Relaxed crystal structures

BaCdO2 (P63/mmc), relaxed in r2SCAN:
{"group": "P6_3/mmc", "cell": {"a": 3.955, "c": 13.494}, "sites": [["Ba", "2c", "1/3", "2/3", 0.25], ["Cd", "2a", 0, 0, 0], ["O", "4e", 0, 0, 0.1449]]}
